Relaxed point defects in ZrSe2 (P-3m1)

Each is one defect in a periodic cell, named by the atoms that it adds and removes. Nearby atoms may have rearranged, and its site needn't be the most stable one. Unless it was free, the lattice is the bulk crystal's, which may come from another functional.

As in place of one Se atom (AsSe35Zr18, charge +1), loosely relaxed in r2SCAN+rVV10:
54
Lattice="11.3648 0 0 5.6824 9.8422 0 0 0 12.3671" pbc="T T T"
Zr 5.754 3.233 0.046
Zr 3.913 6.522 0.03
Zr 11.51 6.506 0.04
Zr 7.689 6.571 0.035
Zr 13.411 9.788 0.024
Zr 2.041 3.225 0.107
Zr 9.485 3.296 0.091
Zr 5.865 9.773 0.082
Se 3.988 2.08 1.619
Se 7.714 2.117 1.627
Se 5.813 5.424 1.589
Se 9.597 5.442 1.615
Se 13.401 5.446 1.616
Se 7.775 8.67 1.628
Se 11.498 8.697 1.578
Se 15.266 8.676 1.599
As 11.76 1.964 1.907
Se 1.485 1.315 4.222
Se 5.525 1.155 4.578
Se 9.267 1.191 4.566
Se 3.678 4.43 4.573
Se 7.441 4.428 4.609
Se 11.169 4.462 4.557
Se 5.551 7.678 4.557
Se 9.339 7.71 4.589
Se 13.128 7.702 4.589
Zr 11.194 0.039 6.069
Zr 7.486 0.05 6.135
Zr 13.085 3.375 6.084
Zr 11.247 6.565 6.136
Zr 15.032 6.603 6.134
Zr 5.534 3.33 6.174
Zr 9.309 3.342 6.205
Zr 7.437 6.609 6.163
Zr 9.474 9.817 6.169
Se 3.574 2.217 7.636
Se 7.419 8.889 7.63
Se 7.436 2.231 7.745
Se 11.271 2.211 7.67
Se 5.539 5.525 7.745
Se 9.329 5.54 7.749
Se 13.12 5.514 7.714
Se 11.224 8.8 7.733
Se 15.025 8.82 7.702
Se 5.829 1.043 10.81
Se 2.007 1.059 10.847
Se 3.935 4.298 10.838
Se 5.83 7.59 10.821
Se 9.626 7.577 10.802
Se 13.392 7.603 10.804
Se 9.679 1.084 10.929
Se 11.506 4.232 10.932
Se 7.749 4.309 10.863
Zr 9.63 9.778 12.34

As in place of one Se atom (AsSe35Zr18, charge +3), loosely relaxed in r2SCAN+rVV10:
54
Lattice="11.3648 0 0 5.6824 9.8422 0 0 0 12.3671" pbc="T T T"
Zr 5.704 3.264 0.024
Zr 7.588 6.534 0.041
Zr 11.39 6.537 0.046
Zr 3.805 6.576 0.108
Zr 5.793 9.681 0.15
Se 7.604 2.194 1.562
Se 9.548 5.316 1.566
Se 5.702 5.391 1.612
Se 13.302 5.444 1.615
Se 11.419 8.72 1.572
Se 3.658 2.015 1.695
Se 7.791 8.498 1.653
Se 15.199 8.78 1.667
As 1.189 1.738 2.075
Se 1.7 1.236 4.453
Se 5.61 1.165 4.547
Se 9.389 1.178 4.548
Se 3.712 4.414 4.591
Se 7.509 4.425 4.598
Se 11.287 4.416 4.576
Se 5.606 7.702 4.568
Se 9.406 7.692 4.554
Se 13.191 7.704 4.562
Zr 3.836 0 6.122
Zr 7.522 0.067 6.102
Zr 11.296 6.594 6.098
Zr 15.086 6.61 6.116
Zr 11.193 0.014 6.163
Zr 5.612 3.343 6.171
Zr 9.382 3.348 6.197
Zr 13.169 3.421 6.217
Zr 7.507 6.623 6.15
Se 7.509 8.885 7.636
Se 3.677 2.193 7.673
Se 7.504 2.217 7.735
Se 11.313 2.21 7.712
Se 5.606 5.532 7.729
Se 9.399 5.539 7.728
Se 13.174 5.561 7.736
Se 11.29 8.804 7.694
Se 15.053 8.805 7.724
Se 7.51 4.295 10.74
Se 5.699 1.067 10.811
Se 11.383 4.306 10.828
Se 3.848 4.399 10.792
Se 9.515 7.553 10.769
Se 13.326 7.627 10.824
Se 1.863 1.095 10.941
Se 5.748 7.642 10.867
Se 9.657 1.054 10.956
Zr 9.324 3.346 12.239
Zr 1.995 3.424 12.268
Zr 9.535 9.704 12.282
Zr 13.305 9.809 12.353

As in place of one Se atom (AsSe35Zr18, atomic moments summing to 0.6 μB), loosely relaxed in r2SCAN+rVV10:
54
Lattice="11.3648 0 0 5.6824 9.8422 0 0 0 12.3671" pbc="T T T"
Zr 1.906 3.28 0.035
Zr 9.467 3.289 0.047
Zr 11.37 6.574 0.016
Zr 5.688 9.833 0.029
Zr 9.475 9.84 0.007
Zr 13.256 9.839 0.014
As 11.367 2.188 1.546
Se 3.818 2.172 1.58
Se 7.547 2.179 1.58
Se 5.688 5.476 1.56
Se 9.472 5.508 1.582
Se 13.268 5.497 1.573
Se 7.604 8.737 1.583
Se 15.143 8.73 1.578
Se 11.37 8.755 1.591
Se 1.883 1.109 4.594
Se 5.686 1.103 4.593
Se 9.487 1.106 4.593
Se 3.796 4.382 4.608
Se 7.577 4.381 4.607
Se 11.369 4.372 4.596
Se 5.683 7.653 4.609
Se 9.472 7.657 4.601
Se 13.267 7.657 4.602
Zr 0.004 0 6.18
Zr 3.793 0.007 6.161
Zr 7.578 0.007 6.161
Zr 1.899 3.29 6.179
Zr 5.686 3.285 6.176
Zr 9.471 3.287 6.175
Zr 3.794 6.565 6.182
Zr 7.582 6.568 6.177
Zr 11.368 6.564 6.167
Se 3.789 2.185 7.742
Se 7.584 2.188 7.744
Se 11.369 2.193 7.746
Se 9.481 5.475 7.747
Se 7.588 8.761 7.743
Se 11.368 8.758 7.727
Se 15.15 8.76 7.745
Se 5.688 5.469 7.755
Se 13.256 5.476 7.752
Se 1.901 1.094 10.822
Se 5.691 1.094 10.794
Se 9.485 1.108 10.837
Se 3.804 4.382 10.781
Se 7.578 4.381 10.787
Se 11.366 4.368 10.836
Se 5.692 7.645 10.782
Se 9.479 7.656 10.783
Se 13.26 7.661 10.788
Zr 3.799 6.56 12.345
Zr 7.583 6.563 12.343
Zr 5.685 3.29 12.352

As in place of one Se atom (AsSe35Zr18, charge +2, atomic moments summing to 0.6 μB), loosely relaxed in r2SCAN+rVV10:
54
Lattice="11.3648 0 0 5.6824 9.8422 0 0 0 12.3671" pbc="T T T"
Zr 11.488 6.536 0.032
Zr 13.381 9.796 0.001
Zr 5.763 3.234 0.078
Zr 2.102 3.285 0.076
Zr 3.895 6.534 0.082
Zr 7.671 6.576 0.068
Zr 5.816 9.708 0.071
Se 3.951 2.101 1.642
Se 7.761 2.158 1.59
Se 5.81 5.427 1.617
Se 9.603 5.385 1.58
Se 13.381 5.467 1.628
Se 7.783 8.662 1.633
Se 11.493 8.719 1.587
Se 15.251 8.724 1.625
As 11.959 1.851 2.061
Se 1.583 1.25 4.308
Se 5.54 1.143 4.574
Se 9.304 1.171 4.564
Se 3.677 4.406 4.579
Se 7.45 4.41 4.602
Se 11.205 4.426 4.568
Se 5.561 7.678 4.574
Se 9.348 7.691 4.578
Se 13.142 7.69 4.577
Zr 7.484 0.04 6.119
Zr 11.186 0.019 6.122
Zr 13.112 3.378 6.143
Zr 11.249 6.564 6.117
Zr 15.038 6.588 6.129
Zr 5.549 3.321 6.177
Zr 9.314 3.333 6.208
Zr 7.451 6.588 6.164
Zr 9.479 9.806 6.163
Se 7.442 8.861 7.642
Se 3.605 2.193 7.661
Se 7.447 2.207 7.743
Se 11.267 2.209 7.691
Se 5.547 5.516 7.746
Se 9.353 5.528 7.747
Se 13.119 5.515 7.725
Se 11.238 8.787 7.723
Se 15.02 8.799 7.711
Se 5.814 1.077 10.807
Se 3.928 4.335 10.847
Se 7.647 4.347 10.788
Se 5.823 7.589 10.829
Se 9.597 7.6 10.802
Se 13.407 7.604 10.813
Se 1.972 1.09 10.905
Se 9.68 1.063 10.905
Se 11.525 4.262 10.914
Zr 9.42 3.353 12.281
Zr 9.628 9.775 12.335

As in place of one Se atom (AsSe71Zr36, charge -1), relaxed in r2SCAN+rVV10:
108
Lattice="11.3648 -6.5615 -6.1835 0 13.123 -6.1835 11.3648 6.5615 6.1835" pbc="T T T"
Zr 11.363 6.626 -12.299
Se 9.475 1.096 -7.753
Se 13.253 1.095 -7.752
Se 7.574 4.376 -7.753
Se 15.155 4.376 -7.753
Se 5.682 7.653 -7.753
Se 9.474 7.658 -7.759
Se 13.255 7.658 -7.759
Se 17.047 7.654 -7.753
Se 11.364 10.932 -7.757
Se 18.937 10.941 -7.751
Se 11.364 -2.178 -7.74
Se 11.365 4.376 -7.746
Se 3.792 10.941 -7.75
Se 7.576 10.937 -7.748
Se 15.153 10.936 -7.748
Zr 11.364 -0.017 -6.172
Zr 5.685 3.272 -6.182
Zr 9.467 3.273 -6.179
Zr 13.263 3.273 -6.179
Zr 3.781 6.57 -6.182
Zr 7.578 6.562 -6.185
Zr 11.364 6.564 -6.183
Zr 15.151 6.563 -6.186
Zr 5.675 9.842 -6.179
Zr 9.471 9.842 -6.183
Zr 13.258 9.842 -6.184
Zr 17.054 9.843 -6.179
Zr 3.774 13.132 -6.17
Zr 18.953 13.132 -6.17
Zr 9.528 -3.315 -6.112
Zr 13.201 -3.315 -6.112
As 11.365 -4.374 -4.568
Se 9.467 -1.069 -4.593
Se 13.262 -1.068 -4.593
Se 7.574 2.185 -4.615
Se 11.365 2.196 -4.612
Se 15.155 2.185 -4.614
Se 5.683 5.469 -4.62
Se 9.472 5.47 -4.614
Se 13.257 5.47 -4.614
Se 17.046 5.468 -4.621
Se 3.787 8.746 -4.614
Se 7.579 8.747 -4.612
Se 11.365 8.749 -4.609
Se 15.15 8.747 -4.613
Se 18.942 8.747 -4.615
Se 1.914 12.014 -4.593
Se 5.69 12.024 -4.611
Se 9.473 12.027 -4.614
Se 13.257 12.027 -4.614
Se 17.039 12.023 -4.61
Se 20.814 12.014 -4.592
Se 1.901 1.089 -1.554
Se 5.681 1.089 -1.568
Se 9.472 1.095 -1.569
Se 13.258 1.095 -1.569
Se 17.048 1.089 -1.569
Se 20.827 1.089 -1.555
Se 3.775 4.371 -1.567
Se 7.575 4.378 -1.567
Se 11.364 4.378 -1.567
Se 15.154 4.377 -1.568
Se 18.955 4.371 -1.567
Se 5.684 7.655 -1.572
Se 9.475 7.658 -1.57
Se 13.254 7.658 -1.57
Se 17.045 7.655 -1.571
Se 7.577 10.936 -1.565
Se 11.364 10.933 -1.569
Se 15.152 10.936 -1.565
Se 9.473 14.217 -1.57
Se 13.256 14.217 -1.571
Se 11.365 17.509 -1.564
Zr 7.571 0.007 0.005
Zr 11.365 0 -0.001
Zr 15.158 0.006 0.004
Zr 5.649 3.281 -0.009
Zr 9.462 3.283 0.001
Zr 13.266 3.283 0.001
Zr 17.081 3.282 -0.009
Zr 3.775 6.536 -0.011
Zr 18.954 6.536 -0.011
Zr 7.573 6.562 -0.003
Zr 11.364 6.56 0.002
Zr 15.156 6.561 -0.004
Zr 5.679 9.832 0.002
Zr 9.468 9.843 0.003
Zr 13.26 9.844 0.003
Zr 7.583 13.131 0.001
Zr 11.365 13.127 -0.002
Zr 9.486 16.429 -0.008
Zr 13.244 16.429 -0.008
Se 3.812 2.179 1.593
Se 7.577 2.191 1.566
Se 11.364 2.186 1.566
Se 15.152 2.192 1.565
Se 18.917 2.178 1.593
Se 5.682 5.467 1.566
Se 9.469 5.469 1.572
Se 13.26 5.469 1.572
Se 17.047 5.467 1.566
Se 7.577 8.748 1.574
Se 11.365 8.748 1.573
Se 15.152 8.748 1.573
Se 9.472 12.029 1.572
Se 13.257 12.029 1.573
Se 11.365 15.31 1.567

Sc in place of one Zr atom (ScSe36Zr17, charge +1), loosely relaxed in r2SCAN+rVV10:
54
Lattice="11.3648 0 0 5.6824 9.8422 0 0 0 12.3671" pbc="T T T"
Zr 3.747 0.009 0.007
Zr 7.582 0.007 0.003
Zr 7.554 6.575 0
Zr 11.343 6.564 0.019
Zr 15.15 6.577 0.007
Sc 17.039 9.834 0.003
Se 11.359 2.205 1.546
Se 3.798 2.203 1.572
Se 7.569 2.202 1.58
Se 5.688 5.462 1.575
Se 9.474 5.466 1.574
Se 13.258 5.458 1.573
Se 7.589 8.736 1.572
Se 15.132 8.748 1.561
Se 11.352 8.759 1.573
Se 1.901 1.095 4.615
Se 5.689 1.092 4.617
Se 9.482 1.091 4.612
Se 3.798 4.372 4.611
Se 7.584 4.373 4.613
Se 11.372 4.372 4.61
Se 5.687 7.647 4.613
Se 9.48 7.647 4.606
Se 13.269 7.652 4.605
Zr 1.902 3.287 6.186
Zr 5.692 3.286 6.19
Zr 9.477 3.28 6.185
Zr 3.792 6.56 6.187
Zr 7.585 6.563 6.185
Zr 11.372 6.562 6.181
Zr 5.692 9.838 6.186
Zr 9.477 9.836 6.185
Zr 13.268 9.838 6.181
Se 3.795 2.184 7.757
Se 7.583 2.185 7.758
Se 11.375 2.187 7.756
Se 5.69 5.475 7.762
Se 9.481 5.473 7.757
Se 13.265 5.474 7.763
Se 7.582 8.75 7.763
Se 15.161 8.747 7.757
Se 11.373 8.751 7.757
Se 1.902 1.097 10.812
Se 5.669 1.085 10.796
Se 9.455 1.097 10.807
Se 3.78 4.368 10.795
Se 7.574 4.372 10.782
Se 11.356 4.378 10.794
Se 5.681 7.629 10.808
Se 9.478 7.648 10.798
Se 13.255 7.654 10.802
Zr 5.712 3.279 12.342
Zr 1.905 3.272 12.364
Zr 9.494 3.258 12.363

Sc in place of one Zr atom (ScSe72Zr35, charge -1), relaxed in r2SCAN+rVV10:
108
Lattice="11.3648 -6.5615 -6.1835 0 13.123 -6.1835 11.3648 6.5615 6.1835" pbc="T T T"
Se 11.367 -2.182 -7.76
Se 9.476 1.094 -7.752
Se 13.261 1.094 -7.752
Se 7.579 4.374 -7.757
Se 11.368 4.375 -7.757
Se 15.157 4.375 -7.757
Se 5.689 7.657 -7.752
Se 9.475 7.655 -7.756
Se 13.261 7.655 -7.756
Se 17.05 7.656 -7.752
Se 3.794 10.933 -7.758
Se 7.58 10.934 -7.752
Se 11.369 10.936 -7.755
Se 15.159 10.933 -7.752
Se 18.942 10.933 -7.76
Zr 9.495 -3.316 -6.183
Zr 7.585 -0.01 -6.184
Zr 11.369 -0.013 -6.177
Zr 5.686 3.28 -6.185
Zr 9.473 3.28 -6.185
Zr 13.263 3.28 -6.186
Zr 3.787 6.571 -6.184
Zr 7.58 6.56 -6.185
Zr 11.368 6.56 -6.187
Zr 15.157 6.562 -6.186
Zr 5.676 9.849 -6.177
Zr 9.474 9.844 -6.184
Zr 13.264 9.843 -6.185
Zr 17.063 9.847 -6.177
Zr 1.877 9.876 -6.185
Sc 0.003 13.121 -6.183
Se 11.369 -4.359 -4.614
Se 9.47 -1.092 -4.617
Se 13.266 -1.091 -4.616
Se 7.581 2.19 -4.616
Se 11.368 2.189 -4.616
Se 15.155 2.188 -4.616
Se 5.689 5.466 -4.616
Se 9.476 5.468 -4.613
Se 13.261 5.468 -4.615
Se 17.049 5.467 -4.618
Se 3.791 8.743 -4.617
Se 7.582 8.746 -4.616
Se 11.369 8.745 -4.615
Se 15.156 8.747 -4.615
Se 18.947 8.743 -4.616
Se 1.913 12.021 -4.612
Se 5.69 12.031 -4.615
Se 9.475 12.027 -4.616
Se 13.261 12.028 -4.617
Se 17.048 12.03 -4.616
Se 20.824 12.021 -4.611
Se 1.911 1.101 -1.571
Se 5.689 1.093 -1.568
Se 9.475 1.095 -1.569
Se 13.261 1.095 -1.568
Se 17.047 1.091 -1.57
Se 20.826 1.101 -1.572
Se 3.791 4.379 -1.569
Se 7.582 4.376 -1.571
Se 11.368 4.377 -1.571
Se 15.155 4.377 -1.569
Se 18.945 4.38 -1.567
Se 5.689 7.655 -1.569
Se 9.475 7.654 -1.57
Se 13.261 7.654 -1.571
Se 17.048 7.656 -1.569
Se 7.58 10.934 -1.568
Se 11.369 10.933 -1.568
Se 15.156 10.934 -1.569
Se 9.472 14.216 -1.569
Se 13.267 14.214 -1.569
Se 11.368 17.48 -1.573
Zr 3.751 -0.001 0.001
Zr 7.567 0 0
Zr 11.368 0 -0.001
Zr 15.171 -0.001 -0.001
Zr 18.986 -0.001 -0.002
Zr 1.875 3.247 -0.001
Zr 5.676 3.276 -0.008
Zr 9.472 3.28 -0.001
Zr 13.263 3.28 0
Zr 17.061 3.273 -0.008
Zr 3.786 6.55 -0.001
Zr 7.578 6.56 0
Zr 11.368 6.562 0.002
Zr 15.158 6.562 0.001
Zr 5.686 9.841 -0.001
Zr 9.473 9.843 0
Zr 13.265 9.842 0.001
Zr 7.588 13.135 -0.001
Zr 11.368 13.135 -0.008
Zr 9.496 16.439 -0.001
Se 3.795 2.19 1.572
Se 7.579 2.189 1.568
Se 11.368 2.187 1.57
Se 15.157 2.188 1.567
Se 18.942 2.188 1.574
Se 5.687 5.466 1.569
Se 9.475 5.467 1.571
Se 13.262 5.468 1.571
Se 17.049 5.465 1.567
Se 7.579 8.747 1.571
Se 11.368 8.748 1.571
Se 15.158 8.748 1.573
Se 9.477 12.028 1.568
Se 13.261 12.028 1.566
Se 11.368 15.304 1.575

One Se vacancy (Se47Zr24), relaxed in r2SCAN+rVV10:
71
Lattice="0 0 12.3664 11.3648 6.5615 0 -11.3648 6.5615 0" pbc="T T T"
Zr 0 6.518 0.021
Zr -7.614 6.583 0.021
Zr -3.859 6.625 0.044
Zr 3.859 6.625 0.044
Zr 7.614 6.583 0.021
Zr -1.913 9.749 0.044
Zr 1.913 9.749 0.044
Zr -5.592 9.872 0.044
Zr 5.592 9.872 0.044
Se -3.741 2.246 1.551
Se 3.741 2.246 1.551
Se -1.921 5.397 1.551
Se 1.921 5.397 1.551
Se -5.732 5.496 1.61
Se 5.732 5.496 1.61
Se 0 8.691 1.61
Se -1.819 12.041 1.551
Se 1.819 12.041 1.551
Se -3.788 8.749 1.662
Se 3.788 8.749 1.662
Se -1.89 1.096 4.604
Se 1.89 1.096 4.604
Se -3.792 4.377 4.617
Se 0 4.37 4.604
Se 3.792 4.377 4.617
Se -5.684 7.659 4.617
Se -1.897 7.652 4.617
Se 1.897 7.652 4.617
Se 5.684 7.659 4.617
Se -3.784 10.935 4.617
Se 0 10.931 4.617
Se 3.784 10.935 4.617
Zr -5.685 3.283 6.189
Zr -1.896 3.282 6.183
Zr 1.896 3.282 6.183
Zr 5.685 3.283 6.189
Zr -7.581 6.564 6.177
Zr -3.791 6.562 6.189
Zr 0 6.556 6.177
Zr 3.791 6.562 6.189
Zr 7.581 6.564 6.177
Zr -1.894 9.839 6.189
Zr 1.894 9.839 6.189
Zr 0 13.12 6.183
Se 0 2.187 7.748
Se -3.784 2.185 7.754
Se 3.784 2.185 7.754
Se -9.471 5.472 7.754
Se -5.691 5.473 7.753
Se -1.891 5.465 7.754
Se 1.891 5.465 7.754
Se 5.691 5.473 7.753
Se 9.471 5.472 7.754
Se -3.788 8.749 7.761
Se 0 8.739 7.753
Se 3.788 8.749 7.761
Se -3.921 4.451 10.706
Se 3.921 4.451 10.706
Se 0 10.783 10.706
Se -1.901 7.639 10.814
Se 1.901 7.639 10.814
Se -5.693 7.669 10.814
Se 5.693 7.669 10.814
Se -3.771 10.938 10.814
Se 3.771 10.938 10.814
Se -1.824 1.134 10.859
Se 1.824 1.134 10.859
Se 0 4.293 10.859
Zr -2.162 3.435 12.177
Zr 2.162 3.435 12.177
Zr 0 12.814 12.177

One Zr vacancy (Se48Zr23), relaxed in r2SCAN+rVV10:
71
Lattice="0 0 12.3664 11.3648 6.5615 0 -11.3648 6.5615 0" pbc="T T T"
Zr -1.819 3.229 0.024
Zr 1.818 3.229 0.024
Zr 0 6.566 0.035
Se 0 12.322 0.088
Zr -2.038 9.755 0.166
Zr 2.037 9.755 0.166
Se -5.702 5.506 1.514
Se 5.701 5.506 1.514
Se -7.541 8.751 1.53
Se 7.54 8.751 1.53
Se 0 2.316 1.579
Se -1.924 5.511 1.562
Se 1.924 5.511 1.562
Se -3.858 8.771 1.617
Se 0 8.775 1.591
Se 3.857 8.771 1.617
Se -1.882 12.029 1.604
Se 1.882 12.029 1.604
Se -1.891 1.142 4.613
Se 1.891 1.142 4.613
Se -7.586 4.425 4.603
Se -3.788 4.422 4.604
Se 0 4.426 4.611
Se 3.788 4.422 4.604
Se 7.585 4.425 4.603
Se -5.687 7.696 4.609
Se -1.891 7.702 4.615
Se 1.89 7.702 4.615
Se 5.687 7.696 4.609
Se 0 10.982 4.621
Zr 0 0.054 6.186
Zr -5.68 3.325 6.169
Zr -1.891 3.331 6.177
Zr 1.89 3.331 6.177
Zr 5.679 3.325 6.169
Zr -7.583 6.613 6.186
Zr -3.791 6.605 6.176
Zr 0 6.606 6.187
Zr 3.79 6.605 6.176
Zr 7.582 6.613 6.186
Zr -1.894 9.888 6.183
Zr 1.893 9.888 6.183
Se -3.79 2.236 7.743
Se 0 2.24 7.749
Se 3.789 2.236 7.743
Se -5.687 5.509 7.742
Se -1.899 5.517 7.749
Se 1.898 5.517 7.749
Se 5.686 5.509 7.742
Se -3.792 8.795 7.741
Se 3.792 8.795 7.741
Se -9.474 5.514 7.755
Se 9.473 5.514 7.755
Se 0 8.798 7.758
Se -5.652 7.704 10.749
Se 5.651 7.704 10.749
Se -1.908 1.114 10.796
Se 1.907 1.114 10.796
Se -3.784 4.417 10.75
Se 0 4.416 10.794
Se 3.783 4.417 10.75
Se -1.867 7.741 10.83
Se 1.866 7.741 10.83
Se -3.68 10.906 10.801
Se 3.679 10.906 10.801
Zr -7.611 6.656 12.213
Zr 7.611 6.656 12.213
Zr -5.641 3.327 12.297
Zr 5.64 3.327 12.297
Zr -3.801 6.502 12.334
Zr 3.8 6.502 12.334
